Relaxed structures: CdTiAlGa

In CdTiAlGa, a fraction x of the Cd atoms was replaced by Li. Every composition used one cell of 16 atoms with 4 of these sites, and the atoms and the lattice relaxed.

CdTiAlGa (Pmm2), relaxed in r2SCAN:
{"group": "Pmm2", "cell": {"a": 3.961, "b": 4.105, "c": 8.217}, "sites": [["Al", "1c", 0.5, 0, 0.7518], ["Al", "1d", 0.5, 0.5, 0.9994], ["Cd", "1a", 0, 0, 0.5006], ["Cd", "1a", 0, 0, 0.9982], ["Ga", "1c", 0.5, 0, 0.2463], ["Ga", "1d", 0.5, 0.5, 0.5029], ["Ti", "1b", 0, 0.5, 0.2527], ["Ti", "1b", 0, 0.5, 0.748]]}

CdTiAlGa (Pmm2), relaxed in PBEsol:
{"group": "Pmm2", "cell": {"a": 3.935, "b": 4.082, "c": 8.171}, "sites": [["Al", "1a", 0, 0, 0.7512], ["Al", "1b", 0, 0.5, 0.9996], ["Cd", "1c", 0.5, 0, 0.5006], ["Cd", "1c", 0.5, 0, 0.9985], ["Ga", "1a", 0, 0, 0.2471], ["Ga", "1b", 0, 0.5, 0.5024], ["Ti", "1d", 0.5, 0.5, 0.2529], ["Ti", "1d", 0.5, 0.5, 0.7478]]}

CdTiAlGa (Pmm2), relaxed in HISS:
{"group": "Pmm2", "cell": {"a": 3.953, "b": 4.093, "c": 8.187}, "sites": [["Al", "1a", 0, 0, 0.7513], ["Al", "1b", 0, 0.5, 0.0002], ["Cd", "1c", 0.5, 0, 0.5], ["Cd", "1c", 0.5, 0, 0.9992], ["Ga", "1a", 0, 0, 0.2473], ["Ga", "1b", 0, 0.5, 0.5014], ["Ti", "1d", 0.5, 0.5, 0.2523], ["Ti", "1d", 0.5, 0.5, 0.7483]]}

CdTiAlGa (Pmm2), relaxed in HSE06:
{"group": "Pmm2", "cell": {"a": 3.969, "b": 4.11, "c": 8.22}, "sites": [["Al", "1c", 0.5, 0, 0.7516], ["Al", "1d", 0.5, 0.5, 0.9994], ["Cd", "1a", 0, 0, 0.5005], ["Cd", "1a", 0, 0, 0.9987], ["Ga", "1c", 0.5, 0, 0.2471], ["Ga", "1d", 0.5, 0.5, 0.5022], ["Ti", "1b", 0, 0.5, 0.2521], ["Ti", "1b", 0, 0.5, 0.7485]]}

LiCd3Ti4Al4Ga4 (Fmm2), relaxed in PBEsol:
{"group": "Fmm2", "cell": {"a": 7.82, "b": 8.126, "c": 16.193}, "sites": [["Al", "8b", 0.25, 0.25, 0.0001], ["Al", "8d", 0.2426, 0, 0.1212], ["Cd", "4a", 0, 0, 0.2521], ["Cd", "4a", 0, 0, 0.5005], ["Cd", "4a", 0, 0, 0.7476], ["Ga", "8b", 0.25, 0.25, 0.249], ["Ga", "8d", 0.2409, 0, 0.8809], ["Li", "4a", 0, 0, 0.999], ["Ti", "8c", 0, 0.2493, 0.8739], ["Ti", "8c", 0, 0.2493, 0.1253]]}

LiCd3Ti4Al4Ga4 (Fmm2), relaxed in HISS:
{"group": "Fmm2", "cell": {"a": 7.832, "b": 8.154, "c": 16.23}, "sites": [["Al", "8b", 0.25, 0.25, 0.4999], ["Al", "8d", 0.2421, 0, 0.121], ["Cd", "4a", 0, 0, 0.2522], ["Cd", "4a", 0, 0, 0.5002], ["Cd", "4a", 0, 0, 0.7478], ["Ga", "8b", 0.25, 0.25, 0.2493], ["Ga", "8d", 0.2407, 0, 0.8808], ["Li", "4a", 0, 0, 0.999], ["Ti", "8c", 0, 0.2489, 0.8742], ["Ti", "8c", 0, 0.2493, 0.1252]]}

LiCd3Ti4Al4Ga4 (Fmm2), relaxed in HSE06:
{"group": "Fmm2", "cell": {"a": 7.87, "b": 8.184, "c": 16.29}, "sites": [["Al", "8b", 0.25, 0.25, 0.0002], ["Al", "8d", 0.242, 0, 0.1207], ["Cd", "4a", 0, 0, 0.2522], ["Cd", "4a", 0, 0, 0.5004], ["Cd", "4a", 0, 0, 0.7475], ["Ga", "8b", 0.25, 0.25, 0.2491], ["Ga", "8d", 0.2405, 0, 0.881], ["Li", "4a", 0, 0, 0.9992], ["Ti", "8c", 0, 0.2489, 0.8743], ["Ti", "8c", 0, 0.2491, 0.1251]]}

LiCdTi2Al2Ga2 (Fmm2), relaxed in PBEsol:
{"group": "Fmm2", "cell": {"a": 7.759, "b": 8.067, "c": 16.058}, "sites": [["Al", "8b", 0.25, 0.25, 0.0001], ["Al", "8d", 0.2494, 0, 0.1248], ["Cd", "4a", 0, 0, 0.2516], ["Cd", "4a", 0, 0, 0.4986], ["Ga", "8b", 0.25, 0.25, 0.249], ["Ga", "8d", 0.235, 0, 0.8763], ["Li", "4a", 0, 0, 0.7505], ["Li", "4a", 0, 0, 0.9997], ["Ti", "8c", 0, 0.2493, 0.6264], ["Ti", "8c", 0, 0.2493, 0.8733]]}

LiCdTi2Al2Ga2 (Fmm2), relaxed in HISS:
{"group": "Fmm2", "cell": {"a": 7.757, "b": 8.102, "c": 16.099}, "sites": [["Al", "8b", 0.25, 0.25, 0.5], ["Al", "8d", 0.2494, 0, 0.1246], ["Cd", "4a", 0, 0, 0.2517], ["Cd", "4a", 0, 0, 0.4986], ["Ga", "8b", 0.25, 0.25, 0.2493], ["Ga", "8d", 0.2352, 0, 0.8763], ["Li", "4a", 0, 0, 0.7508], ["Li", "4a", 0, 0, 0.9993], ["Ti", "8c", 0, 0.2494, 0.8735], ["Ti", "8c", 0, 0.2496, 0.6262]]}

LiCdTi2Al2Ga2 (Fmm2), relaxed in HSE06:
{"group": "Fmm2", "cell": {"a": 7.796, "b": 8.126, "c": 16.155}, "sites": [["Al", "8b", 0.25, 0.25, 0.0002], ["Al", "8d", 0.2494, 0, 0.1245], ["Cd", "4a", 0, 0, 0.2516], ["Cd", "4a", 0, 0, 0.4987], ["Ga", "8b", 0.25, 0.25, 0.2491], ["Ga", "8d", 0.2347, 0, 0.8763], ["Li", "4a", 0, 0, 0.7505], ["Li", "4a", 0, 0, 0.9997], ["Ti", "8c", 0, 0.2495, 0.8737], ["Ti", "8c", 0, 0.2496, 0.626]]}

Li3CdTi4Al4Ga4 (Fmm2), relaxed in PBEsol:
{"group": "Fmm2", "cell": {"a": 7.646, "b": 8.027, "c": 15.987}, "sites": [["Al", "8b", 0.25, 0.25, 0.5], ["Al", "8d", 0.2434, 0, 0.6217], ["Cd", "4a", 0, 0, 0.2502], ["Ga", "8b", 0.25, 0.25, 0.2491], ["Ga", "8d", 0.2437, 0, 0.8804], ["Li", "4a", 0, 0, 0.4979], ["Li", "4a", 0, 0, 0.7516], ["Li", "4a", 0, 0, 0.9993], ["Ti", "8c", 0, 0.2493, 0.8739], ["Ti", "8c", 0, 0.2495, 0.1254]]}

Li3CdTi4Al4Ga4 (Fmm2), relaxed in HISS:
{"group": "Fmm2", "cell": {"a": 7.651, "b": 8.03, "c": 16.049}, "sites": [["Al", "8b", 0.25, 0.25, 0.4997], ["Al", "8d", 0.2437, 0, 0.6215], ["Cd", "4a", 0, 0, 0.2502], ["Ga", "8b", 0.25, 0.25, 0.2496], ["Ga", "8d", 0.2444, 0, 0.8803], ["Li", "4a", 0, 0, 0.4982], ["Li", "4a", 0, 0, 0.7512], ["Li", "4a", 0, 0, 0.9993], ["Ti", "8c", 0, 0.2487, 0.8746], ["Ti", "8c", 0, 0.2495, 0.1249]]}

Li3CdTi4Al4Ga4 (Fmm2), relaxed in HSE06:
{"group": "Fmm2", "cell": {"a": 7.69, "b": 8.059, "c": 16.087}, "sites": [["Al", "8b", 0.25, 0.25, 0.5], ["Al", "8d", 0.2435, 0, 0.6213], ["Cd", "4a", 0, 0, 0.2501], ["Ga", "8b", 0.25, 0.25, 0.2493], ["Ga", "8d", 0.2439, 0, 0.8805], ["Li", "4a", 0, 0, 0.4983], ["Li", "4a", 0, 0, 0.7512], ["Li", "4a", 0, 0, 0.9995], ["Ti", "8c", 0, 0.2491, 0.8747], ["Ti", "8c", 0, 0.2495, 0.1248]]}

LiTiAlGa (Pmm2), relaxed in r2SCAN:
{"group": "Pmm2", "cell": {"a": 3.811, "b": 3.979, "c": 7.974}, "sites": [["Al", "1c", 0.5, 0, 0.75], ["Al", "1d", 0.5, 0.5, 0.0002], ["Ga", "1c", 0.5, 0, 0.2471], ["Ga", "1d", 0.5, 0.5, 0.5018], ["Li", "1a", 0, 0, 0.003], ["Li", "1a", 0, 0, 0.4968], ["Ti", "1b", 0, 0.5, 0.2549], ["Ti", "1b", 0, 0.5, 0.7462]]}

LiTiAlGa (Pmm2), relaxed in PBEsol:
{"group": "Pmm2", "cell": {"a": 3.773, "b": 3.968, "c": 7.948}, "sites": [["Al", "1a", 0, 0, 0.7493], ["Al", "1b", 0, 0.5, 0.0001], ["Ga", "1a", 0, 0, 0.2481], ["Ga", "1b", 0, 0.5, 0.5015], ["Li", "1c", 0.5, 0, 0.0033], ["Li", "1c", 0.5, 0, 0.4966], ["Ti", "1d", 0.5, 0.5, 0.2549], ["Ti", "1d", 0.5, 0.5, 0.7461]]}

LiTiAlGa (Pmm2), relaxed in HISS:
{"group": "Pmm2", "cell": {"a": 3.792, "b": 3.966, "c": 7.938}, "sites": [["Al", "1c", 0.5, 0, 0.7497], ["Al", "1d", 0.5, 0.5, 0.0009], ["Ga", "1c", 0.5, 0, 0.248], ["Ga", "1d", 0.5, 0.5, 0.5005], ["Li", "1a", 0, 0, 0.0028], ["Li", "1a", 0, 0, 0.4971], ["Ti", "1b", 0, 0.5, 0.2543], ["Ti", "1b", 0, 0.5, 0.7465]]}

LiTiAlGa (Pmm2), relaxed in HSE06:
{"group": "Pmm2", "cell": {"a": 3.806, "b": 3.977, "c": 7.969}, "sites": [["Al", "1a", 0, 0, 0.7499], ["Al", "1b", 0, 0.5, 0.0003], ["Ga", "1a", 0, 0, 0.2479], ["Ga", "1b", 0, 0.5, 0.501], ["Li", "1c", 0.5, 0, 0.0025], ["Li", "1c", 0.5, 0, 0.4974], ["Ti", "1d", 0.5, 0.5, 0.2541], ["Ti", "1d", 0.5, 0.5, 0.7468]]}
